Relaxed surfaces of MgRuGe (P4/nmm)

Miller indices refer to the conventional cell with roughly a = 4.2 Å, c = 6.0 Å. A slab's termination, or an adsorbate's site, needn't be the most stable one. Unless it was free, the lattice is the bulk crystal's, which may come from another functional.

A (001) slab with H added as an adsorbate (8 Ge, 1 H, 8 Mg and 8 Ru atoms), relaxed in RPBE with the first 14 atoms held:
25
Lattice="4.207 4.207 0 -4.207 4.207 0 0 0 24.3594" pbc="T T F"
Mg 1.052 1.052 6.138
Mg 1.052 5.259 6.138
Ge -1.052 3.155 6.458
Ge 3.155 3.155 6.458
Ru -1.052 1.052 7.871
Ru -3.155 3.155 7.871
Ru 1.052 3.155 7.871
Ru -1.052 5.259 7.871
Ge 1.052 1.052 9.282
Ge 1.052 5.259 9.282
Mg -1.052 3.155 9.778
Mg 3.155 3.155 9.778
Mg 1.052 1.052 12.082
Mg 1.052 5.259 12.082
Ge -1.054 3.153 12.61
Ge 3.157 3.157 12.61
Ru 1.051 3.175 13.997
Ru -1.032 5.258 13.997
Ru 3.136 5.258 14.006
Ru 1.051 7.343 14.006
Ge 1.053 1.053 15.307
Ge 1.05 5.257 15.457
Mg -1.051 3.156 15.69
Mg 3.155 3.155 15.691
H 1.058 1.058 16.922

A (001) slab with H added as an adsorbate (8 Ge, 1 H, 8 Mg and 8 Ru atoms), relaxed in RPBE with the first 14 atoms held:
25
Lattice="4.207 4.207 0 -4.207 4.207 0 0 0 24.3594" pbc="T T F"
Mg 1.052 1.052 6.138
Mg 1.052 5.259 6.138
Ge -1.052 3.155 6.458
Ge 3.155 3.155 6.458
Ru -1.052 1.052 7.871
Ru -3.155 3.155 7.871
Ru 1.052 3.155 7.871
Ru -1.052 5.259 7.871
Ge 1.052 1.052 9.282
Ge 1.052 5.259 9.282
Mg -1.052 3.155 9.778
Mg 3.155 3.155 9.778
Mg 1.052 1.052 12.082
Mg 1.052 5.259 12.082
Ge -1.052 3.155 12.593
Ge 3.155 3.155 12.571
Ru 1.072 3.155 13.993
Ru 3.155 5.238 13.993
Ru -1.052 5.279 13.993
Ru 1.031 7.362 13.993
Ge 1.052 1.052 15.323
Ge 1.052 5.259 15.323
Mg -1.052 3.155 15.753
Mg 3.155 3.155 16.116
H 3.155 3.155 17.858

A (001) slab with CH3 added as an adsorbate (1 C, 8 Ge, 3 H, 8 Mg and 8 Ru atoms), relaxed in RPBE with the first 14 atoms held:
28
Lattice="4.207 4.207 0 -4.207 4.207 0 0 0 24.3594" pbc="T T F"
Mg 1.052 1.052 6.138
Mg 1.052 5.259 6.138
Ge -1.052 3.155 6.458
Ge 3.155 3.155 6.458
Ru -1.052 1.052 7.871
Ru -3.155 3.155 7.871
Ru 1.052 3.155 7.871
Ru -1.052 5.259 7.871
Ge 1.052 1.052 9.282
Ge 1.052 5.259 9.282
Mg -1.052 3.155 9.778
Mg 3.155 3.155 9.778
Mg 1.052 1.052 12.082
Mg 1.052 5.259 12.082
Ge -1.049 3.154 12.61
Ge 3.154 3.155 12.61
Ru 1.052 3.169 14.009
Ru -1.038 5.258 14.004
Ru 3.141 5.258 14.006
Ru 1.052 7.348 14.001
Ge 1.052 1.052 15.331
Ge 1.05 5.262 15.451
Mg -1.05 3.154 15.667
Mg 3.154 3.157 15.668
C -3.141 5.244 17.424
H 0.269 1.668 17.85
H -3.288 4.22 17.809
H -2.179 5.606 17.822

A (001) slab with CH3 added as an adsorbate (1 C, 8 Ge, 3 H, 8 Mg and 8 Ru atoms), relaxed in RPBE with the first 14 atoms held:
28
Lattice="4.207 4.207 0 -4.207 4.207 0 0 0 24.3594" pbc="T T F"
Mg 1.052 1.052 6.138
Mg 1.052 5.259 6.138
Ge -1.052 3.155 6.458
Ge 3.155 3.155 6.458
Ru -1.052 1.052 7.871
Ru -3.155 3.155 7.871
Ru 1.052 3.155 7.871
Ru -1.052 5.259 7.871
Ge 1.052 1.052 9.282
Ge 1.052 5.259 9.282
Mg -1.052 3.155 9.778
Mg 3.155 3.155 9.778
Mg 1.052 1.052 12.082
Mg 1.052 5.259 12.082
Ge -1.052 3.156 12.596
Ge 3.155 3.156 12.568
Ru 1.075 3.156 13.996
Ru 3.155 5.235 13.996
Ru -1.052 5.283 13.995
Ru 1.028 7.363 13.995
Ge 1.051 1.052 15.324
Ge 1.051 5.26 15.325
Mg -1.051 3.156 15.73
Mg -1.048 7.364 16.167
C 3.129 3.152 18.309
H 2.669 4.068 18.716
H -1.655 6.509 18.707
H -0.066 7.29 18.741

A (001) slab (8 Ge, 8 Mg and 8 Ru atoms), relaxed in RPBE with the first 14 atoms held:
24
Lattice="4.207 4.207 0 -4.207 4.207 0 0 0 24.3594" pbc="T T F"
Mg 1.052 1.052 6.138
Mg 1.052 5.259 6.138
Ge -1.052 3.155 6.458
Ge 3.155 3.155 6.458
Ru -1.052 1.052 7.871
Ru -3.155 3.155 7.871
Ru 1.052 3.155 7.871
Ru -1.052 5.259 7.871
Ge 1.052 1.052 9.282
Ge 1.052 5.259 9.282
Mg -1.052 3.155 9.778
Mg 3.155 3.155 9.778
Mg 1.052 1.052 12.082
Mg 1.052 5.259 12.082
Ge -1.052 3.155 12.578
Ge 3.155 3.155 12.576
Ru -1.052 1.052 13.986
Ru -3.155 3.155 13.986
Ru 1.052 3.155 13.987
Ru -1.052 5.259 13.986
Ge 1.052 1.052 15.393
Ge 1.052 5.259 15.393
Mg -1.052 3.155 15.717
Mg 3.155 3.155 15.717
